Relaxed crystal structures

Na2S (P4/nmm), relaxed in r2SCAN:
{"group": "P4/nmm", "origin": 2, "cell": {"a": 4.278, "c": 7.12}, "sites": [["Na", "2a", 0.75, 0.25, 0], ["Na", "2c", 0.25, 0.25, 0.628], ["S", "2c", 0.25, 0.25, 0.2426]]}

Na2S (P21/m), relaxed in r2SCAN:
{"group": "P2_1/m", "cell": {"a": 7.17, "b": 4.241, "c": 12.509, "beta": 89.81}, "sites": [["S", "2e", 0.242, 0.75, 0.0803], ["S", "2e", 0.7374, 0.75, 0.2516], ["S", "2e", 0.2392, 0.25, 0.4122], ["Na", "2e", 0.5306, 0.25, 0.1161], ["Na", "2e", 0.8514, 0.75, 0.0449], ["Na", "2e", 0.0222, 0.25, 0.211], ["Na", "2e", 0.3664, 0.75, 0.2885], ["Na", "2e", 0.6395, 0.25, 0.4118], ["Na", "2e", 0.9892, 0.75, 0.409]]}
